Relaxed structures: PbI2 on Mo0.25W0.75Se2

In the stack, the two sheets are strained by up to about 3% to share a cell.

The stack (I18Mo4Pb9Se32W12), relaxed in r2SCAN+rVV10:
75
Lattice="13.4614 0 0 -6.7307 11.6579 0 0 0 24.7463" pbc="T T F"
Se -0.002 1.944 7.024
Se 3.36 1.94 7.015
Se 6.733 1.942 7.006
Se 10.101 1.941 7.024
Se -1.679 4.857 7.027
Se 1.676 4.858 7.02
Se 5.049 4.86 7.006
Se 8.416 4.859 7.013
Se -3.364 7.776 7.027
Se 0 7.772 7.035
Se 3.364 7.778 7.022
Se 6.731 7.777 7.024
Se -5.048 10.684 7.024
Se -1.686 10.681 7.02
Se 1.687 10.682 7.022
Se 5.047 10.686 7.025
W 5.055 2.919 8.644
Mo 0 0 8.673
Mo 6.731 0.001 8.659
W -1.676 2.918 8.671
W 1.676 2.918 8.662
W 8.406 2.919 8.653
Mo -3.366 5.829 8.669
W 0 5.821 8.675
Mo 3.366 5.829 8.659
W 6.731 5.821 8.653
W -5.042 8.747 8.671
W -1.689 8.748 8.675
W 1.69 8.747 8.673
W 5.042 8.747 8.668
W -3.365 11.651 8.662
W 3.365 11.651 8.669
Se 0.004 1.948 10.317
Se 3.376 1.949 10.292
Se 10.086 1.947 10.306
Se 6.727 1.952 10.289
Se 5.054 4.85 10.289
Se -1.683 4.854 10.32
Se 1.689 4.853 10.31
Se 8.402 4.851 10.3
Se -3.368 7.774 10.32
Se 0.001 7.773 10.321
Se 3.369 7.769 10.313
Se 6.729 7.762 10.305
Se -5.042 10.687 10.317
Se -1.683 10.694 10.311
Se 1.682 10.691 10.313
Se 5.044 10.684 10.319
I 2.542 1.459 13.94
I 11.533 1.462 13.927
I 0.304 5.355 13.928
I 9.296 5.358 13.939
I -1.933 9.231 13.928
I 2.553 9.237 13.927
I 7.041 9.243 13.927
I 7.047 1.456 13.95
I 4.792 5.361 13.95
Pb 0.309 0.169 15.862
Pb 4.796 0.165 15.866
Pb 9.287 0.167 15.864
Pb -1.932 4.057 15.862
Pb 2.549 4.057 15.866
Pb 7.043 4.057 15.869
Pb -4.175 7.943 15.862
Pb 0.309 7.941 15.86
Pb 4.796 7.946 15.864
I 0.311 2.761 17.792
I 4.798 2.761 17.789
I 9.283 2.761 17.791
I -1.934 6.646 17.79
I 2.553 6.646 17.79
I 7.041 6.645 17.791
I -4.176 10.533 17.792
I 0.309 10.532 17.79
I 4.796 10.532 17.793
